Relaxed structures from a DFT study of the intrinsic stacking fault on (111) in a random fcc Al0.917Zn0.083 alloy

They can include metastable forms and reference structures, such as a clean host or a free molecule. Learned potentials proposed many of the starting structures, and made any amorphous part.

The alloy (Al66Zn6), relaxed in r2SCAN:
72
Lattice="8.4565 -4.8823 0 0 9.7647 0 -1.4094 0.8137 13.8725" pbc="T T T"
Al 1.413 4.068 1.149
Al 0.002 6.515 1.148
Al 2.818 6.51 1.146
Al 1.405 8.948 1.149
Al 4.23 -0.817 1.152
Al 7.049 -0.818 1.153
Al -0.001 1.619 1.15
Al 2.822 1.628 1.154
Al 5.643 1.631 1.151
Al 4.244 4.07 1.164
Zn 7.05 4.063 1.175
Al 5.642 6.496 1.16
Al 7.042 -2.451 3.469
Al 2.817 0.001 3.464
Al 5.637 0.001 3.465
Al 1.412 2.441 3.473
Al 4.231 2.449 3.476
Al 7.04 2.456 3.467
Al -0.001 4.883 3.465
Al 2.828 4.878 3.474
Zn 5.638 4.879 3.489
Al 1.408 7.325 3.465
Al 4.231 7.313 3.467
Al -0.015 9.765 3.467
Al 2.815 -1.625 5.77
Al 5.636 -1.629 5.771
Al 1.413 0.824 5.766
Al 4.224 0.822 5.769
Al 7.044 0.813 5.766
Al 0.006 3.254 5.769
Zn 2.822 3.258 5.776
Al 5.635 3.261 5.773
Al 1.41 5.691 5.77
Al 4.225 5.688 5.77
Al 7.043 5.691 5.77
Al -0.006 8.143 5.775
Al 4.228 -0.813 8.082
Al 7.049 -0.812 8.079
Al -0.003 1.623 8.08
Al 2.819 1.63 8.077
Al 5.642 1.633 8.08
Al 1.411 4.069 8.075
Al 4.235 4.065 8.075
Zn 7.047 4.073 8.076
Al -0.005 6.516 8.08
Al 2.818 6.51 8.08
Al 5.642 6.503 8.079
Al 1.401 8.952 8.082
Al 7.054 -2.432 10.384
Al 2.816 -0.001 10.382
Al 5.646 0.001 10.384
Al 1.406 2.447 10.38
Al 4.227 2.44 10.382
Al 7.051 2.441 10.376
Zn 0 4.89 10.358
Al 2.812 4.884 10.379
Al 5.642 4.881 10.378
Al 1.399 7.319 10.385
Al 4.229 7.321 10.383
Al -0.003 9.758 10.379
Al 5.638 -1.629 12.699
Al 1.404 0.808 12.697
Al 4.227 0.813 12.698
Al 7.05 0.818 12.692
Al 0 3.261 12.689
Al 2.818 3.258 12.698
Al 5.644 3.257 12.698
Al 1.406 5.698 12.692
Al 4.238 5.691 12.71
Al 7.049 5.69 12.697
Zn -0.007 8.136 12.678
Al 2.814 8.134 12.697

The alloy (Al66Zn6), relaxed in r2SCAN:
72
Lattice="8.4565 -4.8823 0 0 9.7647 0 0 -1.6275 13.8748" pbc="T T T"
Al 7.053 -4.076 1.132
Al 2.804 -1.633 1.124
Al 5.637 -1.625 1.132
Al 1.405 0.804 1.133
Al 4.228 0.812 1.138
Al 7.052 0.828 1.141
Zn 8.454 3.248 1.11
Al 0.001 3.259 1.131
Al 2.819 3.256 1.131
Al 5.653 3.253 1.14
Al 1.403 5.709 1.121
Al 4.228 5.697 1.134
Al 1.39 7.33 3.446
Al 8.449 -4.896 3.455
Al 4.222 -2.438 3.457
Al 7.043 -2.443 3.458
Al 2.822 0.004 3.466
Al 5.64 0.007 3.466
Al 8.451 0.008 3.466
Al 1.41 2.44 3.459
Al 4.235 2.438 3.464
Zn 7.046 2.44 3.483
Al 2.812 4.887 3.462
Al 5.638 4.876 3.462
Al 7.047 -4.07 5.777
Al 2.82 -1.618 5.772
Al 5.632 -1.618 5.773
Al 1.416 0.814 5.777
Zn 4.233 0.817 5.798
Al 7.042 0.818 5.785
Al 5.636 3.245 5.776
Al 8.45 3.249 5.774
Al 0 3.256 5.776
Al 2.824 3.252 5.776
Al 1.403 5.701 5.785
Al 4.226 5.696 5.774
Al 5.638 -3.257 8.077
Al 1.406 -0.821 8.078
Al 4.228 -0.81 8.078
Al 7.05 -0.807 8.078
Al 0.003 1.63 8.082
Al 2.819 1.63 8.083
Al 5.644 1.626 8.08
Al 1.404 4.072 8.081
Al 4.229 4.068 8.077
Al 7.052 4.061 8.078
Zn 0.002 6.513 8.082
Al 2.812 6.509 8.078
Al 4.228 -2.443 10.387
Al 7.055 -2.44 10.39
Al 0.005 0.008 10.393
Al 2.816 0.006 10.389
Al 5.639 -0.001 10.392
Zn 1.411 2.447 10.385
Al 4.224 2.442 10.392
Al 7.054 2.438 10.385
Al 0.006 4.883 10.383
Al 2.815 4.875 10.388
Al 5.64 4.88 10.391
Al 1.408 7.317 10.386
Al 7.047 -4.071 12.695
Al 2.815 -1.637 12.689
Al 5.643 -1.627 12.694
Al 1.41 0.815 12.686
Al 4.233 0.813 12.695
Al 7.067 0.814 12.697
Al 0.005 3.261 12.683
Al 2.811 3.261 12.689
Al 5.64 3.254 12.692
Zn 1.409 5.692 12.663
Al 4.218 5.692 12.692
Al 0.009 8.123 12.692

The alloy (Al66Zn6), relaxed in r2SCAN:
72
Lattice="8.4565 -4.8823 0 0 9.7647 0 1.4094 0.8137 13.8755" pbc="T T T"
Al 5.639 -1.627 1.127
Al 8.457 -1.627 1.127
Al 1.406 0.806 1.126
Al 4.233 0.816 1.128
Al 7.052 0.822 1.126
Al 2.821 3.259 1.125
Al 5.658 3.259 1.137
Zn 8.459 3.255 1.093
Al 1.403 5.711 1.112
Al 4.228 5.698 1.126
Al 7.057 5.683 1.127
Al 2.803 8.137 1.118
Al 8.451 -3.26 3.444
Al 4.227 -0.812 3.44
Al 7.048 -0.807 3.443
Al 2.819 1.628 3.442
Al 8.45 1.647 3.428
Al 1.409 4.074 3.439
Zn 7.047 4.069 3.419
Al 2.818 6.514 3.439
Al 5.644 6.508 3.44
Al 1.393 8.947 3.436
Al 5.644 1.647 3.454
Al 4.244 4.068 3.45
Al 5.633 -1.633 5.768
Al 8.452 -1.63 5.769
Al 1.405 0.808 5.775
Al 4.23 0.816 5.768
Al 7.041 0.815 5.771
Al 2.821 3.26 5.77
Zn 5.633 3.254 5.796
Al 8.442 3.26 5.759
Al 1.403 5.701 5.769
Al 4.227 5.691 5.773
Al 7.041 5.676 5.76
Al 2.808 8.14 5.777
Al 8.459 -3.263 8.083
Al 4.219 -0.819 8.085
Al 7.046 -0.816 8.083
Al 2.814 1.621 8.084
Al 5.634 1.628 8.088
Al 8.46 1.639 8.085
Al 1.411 4.074 8.087
Al 4.226 4.069 8.093
Al 7.052 4.064 8.078
Al 2.813 6.513 8.094
Al 5.639 6.505 8.083
Zn 1.409 8.951 8.114
Al 7.048 -2.443 10.388
Al 2.82 -0.009 10.393
Al 5.64 -0.004 10.385
Al 8.468 0.002 10.385
Al 1.416 2.448 10.388
Al 4.224 2.445 10.39
Al 7.049 2.443 10.39
Zn 2.819 4.883 10.386
Al 5.632 4.882 10.387
Al 8.461 4.88 10.388
Al 1.417 7.321 10.394
Al 4.224 7.315 10.39
Al 5.629 -1.63 12.7
Al 8.458 -1.629 12.702
Al 1.419 0.802 12.699
Al 4.225 0.806 12.698
Al 7.051 0.813 12.699
Al 2.817 3.259 12.697
Al 5.642 3.256 12.702
Al 8.474 3.255 12.702
Al 1.416 5.7 12.693
Al 4.222 5.7 12.695
Al 7.05 5.694 12.699
Zn 2.822 8.134 12.69

The alloy (Al66Zn6), relaxed in r2SCAN:
72
Lattice="8.4565 -4.8823 0 0 9.7647 0 -1.4094 0.8137 13.8757" pbc="T T T"
Al 5.636 -1.628 1.134
Al 1.405 0.807 1.133
Al 4.227 0.814 1.133
Al 7.049 0.818 1.132
Al 0 3.254 1.133
Al 2.819 3.256 1.133
Al 5.652 3.255 1.134
Al 1.404 5.709 1.127
Al 4.23 5.699 1.132
Al 7.055 5.682 1.134
Zn -0.001 8.133 1.122
Al 2.802 8.137 1.127
Al 4.224 -0.809 3.434
Al 7.047 -0.811 3.436
Al -0.005 1.617 3.438
Al 2.821 1.629 3.439
Al 5.637 1.637 3.436
Al 1.407 4.071 3.434
Al 4.235 4.069 3.435
Zn 7.041 4.065 3.412
Al -0.01 6.525 3.421
Al 2.815 6.515 3.435
Al 5.64 6.504 3.437
Al 1.39 8.952 3.423
Al 2.816 0.007 5.748
Al 5.637 0.009 5.75
Al 1.414 2.437 5.75
Zn 4.24 2.45 5.731
Al 7.043 2.451 5.746
Al 1.401 7.329 5.747
Al -0.015 9.757 5.747
Al 4.226 -2.435 5.751
Al 7.044 -2.445 5.753
Al -0.001 4.884 5.754
Al 2.822 4.878 5.752
Al 5.64 4.879 5.752
Al 4.23 -0.813 8.077
Al 7.051 -0.813 8.083
Al 0 1.621 8.079
Al 2.826 1.631 8.07
Al 5.643 1.632 8.075
Al 1.409 4.071 8.083
Al 4.236 4.065 8.076
Zn 7.046 4.065 8.101
Al -0.004 6.512 8.088
Al 2.816 6.51 8.077
Al 5.641 6.503 8.081
Al 1.403 8.953 8.081
Al 4.23 -2.442 10.392
Al 7.053 -2.44 10.397
Al 2.819 -0.001 10.389
Al 5.651 0.001 10.393
Al 1.405 2.444 10.392
Al 4.234 2.44 10.392
Al 7.056 2.44 10.406
Zn 0 4.886 10.412
Al 2.812 4.882 10.393
Al 5.645 4.878 10.398
Al 1.403 7.319 10.4
Al -0.003 9.757 10.406
Al 5.64 -1.632 12.699
Al 1.407 0.806 12.693
Al 4.231 0.815 12.697
Al 7.054 0.814 12.696
Al -0.001 3.253 12.695
Al 2.823 3.255 12.699
Al 5.656 3.256 12.706
Al 1.402 5.702 12.697
Al 4.23 5.697 12.695
Al 7.055 5.679 12.705
Zn 0.001 8.133 12.704
Al 2.811 8.14 12.695

The alloy (Al66Zn6), relaxed in r2SCAN:
72
Lattice="8.4565 -4.8823 0 0 9.7647 0 0 -1.6275 13.873" pbc="T T T"
Al 7.056 -4.085 1.139
Al 2.803 -1.629 1.129
Al 5.637 -1.629 1.13
Al 1.406 0.805 1.132
Al 4.229 0.812 1.13
Al 7.05 0.818 1.131
Al 0 3.253 1.132
Al 2.822 3.256 1.132
Al 5.653 3.256 1.139
Zn 8.453 3.253 1.141
Al 1.402 5.71 1.129
Al 4.23 5.698 1.132
Al 5.643 -3.262 3.444
Al 8.451 -3.261 3.446
Al 1.389 -0.816 3.435
Al 4.223 -0.813 3.44
Al 7.043 -0.808 3.444
Al 2.817 1.626 3.442
Al 5.634 1.635 3.443
Al 8.447 1.644 3.436
Al 1.409 4.073 3.44
Al 4.237 4.066 3.442
Zn 7.042 4.067 3.438
Al 2.818 6.512 3.444
Al 8.451 -4.888 5.736
Al 4.227 -2.442 5.746
Al 7.046 -2.441 5.749
Al 2.817 0.005 5.742
Al 5.631 0.012 5.747
Al 8.453 0.005 5.742
Al 1.416 2.439 5.75
Zn 4.228 2.442 5.725
Al 7.039 2.449 5.734
Al 2.823 4.877 5.745
Al 5.636 4.874 5.741
Al 1.403 7.327 5.741
Zn 0 8.138 8.031
Al 7.054 -4.075 8.059
Al 2.812 -1.628 8.06
Al 5.637 -1.628 8.061
Al 1.406 0.815 8.067
Al 4.226 0.818 8.055
Al 7.046 0.821 8.058
Al 0.004 3.254 8.066
Al 2.82 3.252 8.059
Al 5.641 3.251 8.052
Al 1.406 5.7 8.063
Al 4.229 5.692 8.06
Al 4.227 -2.443 10.384
Al 7.054 -2.438 10.387
Al 0.008 -0.003 10.385
Al 2.813 0.003 10.389
Al 5.637 0.002 10.389
Al 4.226 2.443 10.382
Al 7.056 2.443 10.384
Zn 1.412 2.45 10.411
Al 0.005 4.884 10.392
Al 2.819 4.88 10.389
Al 5.646 4.883 10.39
Al 1.407 7.316 10.391
Al 7.051 -4.071 12.706
Al 2.815 -1.637 12.698
Al 5.64 -1.626 12.7
Al 1.409 0.816 12.701
Al 4.232 0.814 12.705
Al 7.065 0.814 12.714
Al 0.007 3.26 12.7
Al 2.816 3.261 12.703
Al 5.643 3.254 12.705
Zn 1.411 5.69 12.724
Al 4.221 5.696 12.7
Al 0.009 8.12 12.71

The alloy (Al66Zn6), relaxed in r2SCAN:
72
Lattice="8.4565 -4.8823 0 0 9.7647 0 1.4094 0.8137 13.8719" pbc="T T T"
Al 5.637 -1.63 1.137
Al 8.456 -1.627 1.131
Al 1.404 0.806 1.139
Al 4.227 0.813 1.142
Al 7.052 0.822 1.139
Al 2.818 3.255 1.14
Al 1.402 5.712 1.135
Al 4.229 5.696 1.137
Al 7.052 5.682 1.148
Al 2.801 8.137 1.134
Al 5.654 3.254 1.15
Zn 8.452 3.253 1.168
Al 8.451 -3.26 3.443
Al 4.226 -0.815 3.437
Al 7.047 -0.812 3.44
Al 2.821 1.629 3.446
Al 5.639 1.636 3.447
Al 8.447 1.643 3.44
Al 1.406 4.071 3.437
Al 4.236 4.066 3.441
Zn 7.041 4.069 3.45
Al 2.817 6.512 3.44
Al 5.639 6.501 3.442
Al 1.394 8.951 3.437
Al 2.819 0.007 5.749
Al 7.042 2.447 5.749
Al 5.632 4.874 5.749
Al 8.448 4.879 5.742
Al 7.044 -2.441 5.755
Al 5.635 0.009 5.751
Al 8.455 0.001 5.75
Al 1.413 2.44 5.753
Zn 4.23 2.442 5.75
Al 2.822 4.877 5.75
Al 1.406 7.328 5.751
Al 4.224 7.324 5.752
Al 4.233 0.819 8.048
Al 2.821 3.256 8.048
Al 5.645 3.255 8.046
Zn 8.461 3.26 8.026
Al 5.637 -1.626 8.055
Al 8.46 -1.628 8.056
Al 1.406 0.807 8.053
Al 7.055 0.822 8.054
Al 1.405 5.699 8.052
Al 4.224 5.697 8.055
Al 7.05 5.689 8.051
Al 2.809 8.14 8.06
Zn 1.412 4.065 10.342
Al 8.462 -3.251 10.371
Al 4.228 -0.817 10.371
Al 7.055 -0.817 10.369
Al 2.821 1.632 10.367
Al 5.644 1.628 10.369
Al 8.465 1.63 10.361
Al 4.226 4.068 10.368
Al 7.056 4.065 10.36
Al 2.811 6.51 10.374
Al 5.636 6.507 10.368
Al 1.414 8.948 10.378
Al 5.633 -1.626 12.695
Al 8.461 -1.63 12.692
Al 1.413 0.798 12.708
Al 4.226 0.805 12.694
Al 7.054 0.813 12.696
Al 2.813 3.253 12.688
Al 5.641 3.256 12.699
Al 8.472 3.256 12.701
Al 1.415 5.695 12.686
Al 4.222 5.7 12.695
Al 7.049 5.693 12.696
Zn 2.816 8.138 12.722
